Relaxed point defects in TiGeSi10N16 (Pm)

Each is one defect in a periodic cell, named by the atoms that it adds and removes. Nearby atoms may have rearranged, and its site needn't be the most stable one. Unless it was free, the lattice is the bulk crystal's, which may come from another functional.

Ge in place of one N atom (Ge5N63Si40Ti4, charge -3), loosely relaxed in r2SCAN:
112
Lattice="3.8685 5.8805 -6.6223 3.8685 -5.8805 -6.6223 -11.6719 0 -6.6357" pbc="T T T"
Ge -3.68 -0.013 -17.273
N -3.808 0.018 -15.459
N -1.005 0 -15.485
N 3.773 0.004 -15.432
Ti -5.566 -2.847 -14.967
Si 2.178 0.007 -14.755
Ti -5.632 0.16 -14.707
Ti -5.677 2.731 -14.728
Si -2.441 -2.939 -14.518
Si -2.432 -0.002 -14.452
Si -2.446 2.939 -14.452
Si 5.159 -0.002 -14.378
N -2.356 -1.483 -13.51
N -2.315 1.469 -13.488
N -5.147 -2.944 -13.064
Ge -7.487 1.46 -13.136
N 2.313 0.007 -13.018
N -4.954 -0.025 -12.918
N -4.967 2.953 -12.939
Si -5.206 -4.415 -12.182
Si -5.129 -1.509 -12.115
Si 2.341 -1.467 -12.076
Si -4.97 1.472 -12.067
Si -5.135 4.438 -12.132
Si 2.374 1.47 -12.046
Si -2.252 -4.412 -11.802
Si -2.214 -1.479 -11.775
Si -2.123 1.47 -11.764
Si -2.216 4.418 -11.779
Si 5.326 -1.461 -11.656
Si 5.375 1.472 -11.691
N -6.692 -4.411 -11.291
N -1.403 -2.957 -11.31
N -6.624 -1.508 -11.273
N -1.348 -0.025 -11.313
N 6.196 0 -11.259
N -1.347 2.965 -11.316
N -6.633 4.442 -11.29
N -3.836 -4.414 -11.083
N -3.772 -1.519 -11.025
N 0.963 -1.485 -11.018
N 3.704 -1.444 -11.044
N -3.637 1.472 -10.998
N 0.966 1.47 -11.025
N 3.77 1.469 -11.033
N -3.78 4.448 -11.037
Ge -7.512 0.056 -10.914
N -6.251 1.473 -10.93
Ge -7.511 2.884 -10.894
Ge -7.551 -2.93 -10.641
Si 0.141 -2.946 -10.534
Si 0.183 -0.006 -10.513
Si 0.183 2.948 -10.512
Si -4.082 -4.41 -9.369
Si -4.058 -1.477 -9.33
Si 3.45 -1.44 -9.321
Si -4.057 1.469 -9.34
Si 3.612 1.482 -9.254
Si -4.057 4.415 -9.339
N -7.628 -0.021 -9
N -7.625 2.968 -8.991
N -4.883 -2.943 -8.864
N 2.606 0.018 -8.865
N 2.591 2.938 -8.878
N -7.698 -2.963 -8.829
N -0.095 -2.939 -8.808
N 2.651 -2.931 -8.817
N -4.826 -0.01 -8.827
N -0.095 0.001 -8.796
N -4.825 2.95 -8.828
N -0.1 2.941 -8.797
N -2.506 -4.409 -8.607
N -2.489 -1.476 -8.574
N 4.991 -1.366 -8.648
N -10.488 1.472 -8.639
N -2.49 1.469 -8.554
N -2.488 4.417 -8.582
Ti -9.437 -0.091 -8.359
Si -1.69 -2.946 -8.13
Si -1.69 0.001 -8.121
Si -1.693 2.939 -8.123
Si -6.316 -0.001 -7.901
Si 1.291 -2.931 -7.755
Si 1.292 0.009 -7.752
Si 1.288 2.94 -7.753
N -6.232 -1.458 -6.891
N -6.262 1.47 -6.917
N 1.31 -4.407 -6.815
N 1.318 -1.46 -6.793
N 1.302 1.474 -6.773
N 1.314 4.407 -6.795
N -9.018 -0.001 -6.452
N -1.553 -2.947 -6.393
N -1.553 -0.001 -6.388
N -1.557 2.941 -6.39
Si -1.528 -1.472 -5.451
Si -1.533 1.471 -5.441
Si 1.455 -1.476 -5.031
Si 1.443 1.473 -4.997
N -5.274 0.014 -4.689
N 2.325 -2.938 -4.631
N -2.907 -1.454 -4.398
N -0.165 -1.493 -4.419
N 2.18 -0.021 -4.435
N -2.924 1.47 -4.404
N -0.18 1.474 -4.392
N 2.187 2.965 -4.442
Si -3.729 0.006 -3.914
Si -0.42 -1.491 -2.695
Si -0.386 1.475 -2.664
N -1.217 0.002 -2.193
N 1.123 -1.577 -2.02

Ge in place of one N atom (Ge5N63Si40Ti4, charge +2, atomic moments summing to 0.7 μB), loosely relaxed in r2SCAN:
112
Lattice="3.8685 5.8805 -6.6223 3.8685 -5.8805 -6.6223 -11.6719 0 -6.6357" pbc="T T T"
Ge -3.593 0.007 -17.374
N -3.563 0.029 -15.557
N -0.897 0.008 -15.492
N 3.817 0.005 -15.422
Ti -5.342 0.065 -15.045
Ti -5.603 -2.857 -14.866
Ti -5.58 2.799 -14.887
Si 2.2 0 -14.809
Si -2.382 -2.921 -14.453
Si -2.367 2.95 -14.452
Si -2.269 0.015 -14.446
Si 5.19 0.005 -14.368
Ge -7.502 0.46 -13.724
N -2.309 -1.451 -13.498
N -2.307 1.482 -13.494
N -5.183 0.022 -13.078
N 2.3 -0.009 -13.06
N -5.15 2.926 -13.052
N -5.153 -2.915 -13.039
Si -5.146 -4.397 -12.16
Si 2.401 1.475 -12.219
Si -5.141 4.407 -12.162
Si -5.152 -1.454 -12.14
Si 2.356 -1.471 -12.09
Si -5.119 1.481 -12.127
Si -2.197 -4.395 -11.764
Si -2.185 -1.457 -11.764
Si -2.183 1.482 -11.76
Si -2.185 4.419 -11.767
Si 5.379 1.474 -11.653
Si 5.368 -1.461 -11.645
N -6.677 -4.379 -11.367
N -6.668 4.392 -11.361
N -1.38 -2.924 -11.275
N -6.665 -1.457 -11.3
N -1.338 0.026 -11.303
N -6.669 1.471 -11.326
N -1.339 2.935 -11.292
N -3.794 -4.393 -11.086
N -3.786 -1.433 -11.085
N 6.184 0.014 -11.08
N -3.773 1.471 -11.066
N 3.73 1.464 -11.088
N -3.782 4.394 -11.088
N 1.001 -1.464 -10.997
N 3.741 -1.443 -11.039
N 1.174 1.479 -10.837
Ge -7.521 -2.933 -10.674
Ge -7.533 0.002 -10.654
Ge -7.527 2.949 -10.677
Si 0.179 -2.94 -10.519
Si 0.169 -0.032 -10.486
Si 0.173 2.994 -10.48
Si 2.737 1.489 -9.721
Si -4.02 -4.393 -9.377
Si -4.054 -1.455 -9.371
Si -4.05 1.48 -9.352
Si -4.022 4.406 -9.376
Si 3.44 -1.465 -9.343
N -4.859 -2.933 -8.904
N -4.86 0.012 -8.889
N -7.648 2.986 -8.858
N -4.867 2.953 -8.901
N -7.637 -2.932 -8.847
N -0.055 -2.92 -8.793
N 2.679 -2.935 -8.803
N -7.616 0.029 -8.848
N -0.106 0.009 -8.781
N 2.582 0.017 -8.825
N -0.07 2.94 -8.77
N 2.635 2.929 -8.806
N -10.464 1.495 -8.657
N -2.454 -4.394 -8.635
N -2.492 -1.457 -8.616
N 4.952 -1.291 -8.551
N -2.494 1.482 -8.591
N -2.459 4.4 -8.63
Ti -9.436 -0.038 -8.267
Si -1.67 -2.919 -8.179
Si -1.714 0.01 -8.125
Si -1.682 2.94 -8.127
Si -6.239 0.015 -7.82
Si 1.313 -2.94 -7.736
Si 1.215 -0.012 -7.686
Si 1.279 2.961 -7.689
N -6.19 -1.463 -6.878
N -6.2 1.49 -6.878
N 1.356 -4.412 -6.773
N 1.348 -1.475 -6.76
N 1.335 1.472 -6.756
N 1.368 4.431 -6.762
N -1.564 -2.919 -6.432
N -9.022 0.004 -6.415
N -1.529 0.008 -6.394
N -1.528 2.943 -6.394
Si -1.513 -1.458 -5.456
Si -1.506 1.476 -5.443
Si 1.485 -1.472 -5.007
Si 1.481 1.472 -4.998
N -5.25 0.011 -4.661
N 2.304 -2.949 -4.51
N 2.296 -0.001 -4.496
N 2.313 2.951 -4.542
N -2.879 -1.455 -4.383
N -0.139 -1.495 -4.407
N -2.884 1.48 -4.392
N -0.131 1.475 -4.392
Si -3.692 0.02 -3.903
Si -0.383 -1.484 -2.689
Si -0.381 1.47 -2.675
N -1.165 -0.008 -2.165
N 1.187 -1.557 -2.032

Ge in place of one N atom (Ge5N63Si40Ti4, charge +4, atomic moments summing to 0.7 μB), loosely relaxed in r2SCAN:
112
Lattice="3.8685 5.8805 -6.6223 3.8685 -5.8805 -6.6223 -11.6719 0 -6.6357" pbc="T T T"
Ge -3.672 0.048 -17.41
N -0.89 0.052 -15.49
N -3.616 0.275 -15.53
N -3.878 -2.693 -15.434
N 3.811 0.004 -15.449
N -6.613 -1.301 -15.12
Ti -5.785 -3.079 -14.889
Ti -5.562 2.67 -14.865
Si 2.205 0.019 -14.827
Ti -4.588 -0.877 -14.596
Si -2.407 -2.876 -14.454
Si 5.177 -0.034 -14.391
Si -2.205 0.173 -14.445
Si -2.374 3.031 -14.43
Ge -7.032 0.342 -14.079
N -2.529 -1.332 -13.537
N -2.311 1.572 -13.465
N -5.23 -2.869 -13.057
N 2.314 0 -13.083
N -5.241 -0.004 -12.965
N -5.203 2.917 -13.027
Si -5.168 -4.386 -12.151
Si 2.405 1.486 -12.249
Si 2.369 -1.456 -12.103
Si -5.17 4.414 -12.125
Si -5.231 -1.481 -11.996
Si -5.153 1.498 -12.048
Si -2.21 -4.347 -11.766
Si -2.196 4.466 -11.754
Si 5.367 -1.48 -11.685
Si -2.241 -1.398 -11.735
Si 5.365 1.441 -11.707
Si -2.193 1.54 -11.725
N -6.684 -4.352 -11.333
N -1.389 -2.86 -11.337
N -1.354 0.059 -11.325
N -1.351 2.985 -11.281
N -6.673 4.425 -11.269
N -6.735 -1.449 -11.234
N 6.194 -0.011 -11.209
N -6.675 1.502 -11.223
N -3.812 -4.344 -11.093
N 3.729 1.445 -11.115
N -3.801 4.416 -11.078
N 3.762 -1.452 -11.044
N -3.824 -1.425 -11.034
N 1.002 -1.441 -11.03
N -3.786 1.502 -11.032
N 1.172 1.487 -10.865
Ge -7.58 -2.931 -10.652
Ge -7.571 2.978 -10.673
Si 0.179 -2.908 -10.56
Ge -7.579 0.035 -10.634
Si 0.173 -0.016 -10.509
Si 0.18 3.018 -10.492
Si 2.722 1.455 -9.762
Si -4.008 -4.337 -9.378
Si 3.49 -1.481 -9.354
Si -4.021 4.434 -9.37
Si -4.048 -1.419 -9.309
Si -4.051 1.509 -9.312
N -4.87 -2.896 -8.876
N -4.871 0.047 -8.85
N -4.894 2.997 -8.866
N 2.752 -2.965 -8.797
N -0.035 -2.906 -8.834
N -7.67 -2.836 -8.813
N -0.076 0.021 -8.8
N 2.638 -0.016 -8.841
N -7.655 0.156 -8.824
N -0.066 2.943 -8.789
N 2.63 2.878 -8.833
N -2.444 -4.364 -8.657
N -10.471 -1.727 -8.658
N -2.469 -1.431 -8.625
N -2.489 1.503 -8.588
N -2.466 4.42 -8.637
Si -1.641 -2.896 -8.193
Ti -9.433 -0.186 -8.24
Si -1.682 0.033 -8.133
Si -1.67 2.964 -8.137
Si 1.333 -2.959 -7.769
Si -6.262 0.076 -7.807
Si 1.258 -0.033 -7.706
Si 1.283 2.923 -7.713
N -6.229 -1.396 -6.865
N -6.259 1.558 -6.88
N 1.349 -4.433 -6.819
N 1.382 -1.502 -6.786
N 1.364 1.445 -6.774
N 1.362 4.387 -6.789
N -1.547 -2.905 -6.452
N -9.065 0.004 -6.396
N -1.514 0.018 -6.41
N -1.514 2.961 -6.408
Si -1.507 -1.446 -5.472
Si -1.511 1.49 -5.475
Si 1.484 -1.505 -5.038
Si 1.47 1.439 -5.032
N -5.263 0.063 -4.675
N 2.286 -2.992 -4.521
N 2.303 -0.028 -4.546
N 2.275 2.924 -4.487
N -0.128 -1.511 -4.42
N -2.883 -1.435 -4.413
N -2.885 1.504 -4.415
N -0.138 1.454 -4.423
Si -3.692 0.04 -3.926
Si -0.382 -1.557 -2.706
Si -0.437 1.388 -2.732
N -1.186 -0.084 -2.198
N 1.139 1.275 -2.036

Ge in place of one N atom (Ge5N63Si40Ti4, charge -2, atomic moments summing to 0.8 μB), loosely relaxed in r2SCAN:
112
Lattice="3.8685 5.8805 -6.6223 3.8685 -5.8805 -6.6223 -11.6719 0 -6.6357" pbc="T T T"
Ge -3.683 0.001 -17.236
N -3.801 0.004 -15.43
N -1.005 0.002 -15.436
N 3.793 0.004 -15.448
Ti -5.588 -2.882 -14.858
Si 2.2 0.005 -14.766
Ti -5.659 0.119 -14.714
Ti -5.706 2.769 -14.729
Si -2.419 -2.939 -14.428
Si -2.437 0.001 -14.412
Si 5.184 0.002 -14.41
Si -2.45 2.938 -14.413
N -2.359 -1.479 -13.461
Ge -7.44 1.419 -13.508
N -2.352 1.47 -13.451
N -5.177 -2.946 -12.985
N 2.348 0.004 -13.034
N -4.989 -0.04 -12.907
N -5.008 2.971 -12.923
Si -5.202 -4.413 -12.102
Si -5.148 -1.495 -12.066
Si 2.366 -1.47 -12.099
Si -5.072 1.471 -12.102
Si 2.376 1.471 -12.08
Si -5.151 4.426 -12.078
Si -2.248 -4.41 -11.733
Si -2.228 -1.476 -11.725
Si 5.372 -1.466 -11.708
Si -2.201 1.471 -11.722
Si 5.391 1.472 -11.72
Si -2.23 4.416 -11.729
N -1.408 -2.95 -11.271
N -1.397 -0.01 -11.27
N 6.209 0.002 -11.254
N -1.397 2.952 -11.272
N -6.688 -4.409 -11.24
N -6.654 -1.488 -11.231
N -6.593 1.47 -11.232
N -6.658 4.424 -11.242
N 0.966 -1.477 -11.063
N 3.754 -1.474 -11.08
N 0.956 1.472 -11.075
N 3.783 1.472 -11.076
N -3.834 -4.412 -11.028
N -3.795 -1.513 -10.989
N -3.76 1.472 -10.985
N -3.799 4.447 -10.997
Ge -7.538 -0.006 -10.694
Ge -7.534 2.945 -10.687
Ge -7.555 -2.943 -10.605
Si 0.166 -2.943 -10.55
Si 0.178 -0.001 -10.544
Si 0.178 2.946 -10.543
Si 3.469 -1.452 -9.362
Si -4.077 -4.409 -9.314
Si -4.064 -1.479 -9.293
Si -4.052 1.47 -9.3
Si 3.551 1.487 -9.331
Si -4.063 4.419 -9.3
N 2.588 0.003 -8.959
N 2.566 2.955 -8.974
N 2.665 -2.939 -8.867
N -7.638 0.005 -8.868
N -7.637 2.937 -8.864
N -7.693 -2.951 -8.8
N -4.882 -2.943 -8.814
N -0.074 -2.937 -8.825
N -4.86 0.001 -8.818
N -0.091 -0.004 -8.829
N -4.859 2.941 -8.819
N -0.098 2.95 -8.829
N 5.013 -1.43 -8.675
N -2.489 -4.408 -8.595
N -2.488 -1.472 -8.568
N -10.48 1.465 -8.644
N -2.487 1.47 -8.564
N -2.489 4.415 -8.571
Ti -9.459 -0.073 -8.242
Si -1.667 -2.942 -8.142
Si -1.672 0.001 -8.137
Si -1.676 2.942 -8.137
Si 1.318 -2.934 -7.786
Si -6.291 0 -7.808
Si 1.302 0.007 -7.8
Si 1.295 2.943 -7.802
N 1.358 -4.407 -6.84
N -6.235 -1.461 -6.842
N 1.357 -1.46 -6.834
N -6.249 1.471 -6.848
N 1.262 1.475 -6.836
N 1.354 4.409 -6.836
N -1.52 -2.942 -6.411
N -9.048 0.002 -6.368
N -1.527 0.003 -6.409
N -1.529 2.94 -6.409
Si -1.504 -1.467 -5.476
Si -1.494 1.472 -5.465
Si 1.501 -1.471 -5.083
Si 1.499 1.472 -5.09
N 2.338 -2.939 -4.629
N -5.278 0.01 -4.65
N 2.304 0.001 -4.568
N 2.314 2.941 -4.583
N -0.117 -1.461 -4.457
N -2.906 -1.459 -4.445
N -2.898 1.472 -4.432
N -0.109 1.473 -4.432
Si -3.705 0.005 -3.93
Si -0.407 -1.479 -2.74
Si -0.368 1.474 -2.713
N -1.206 0.009 -2.246
N 1.134 -1.526 -2.042
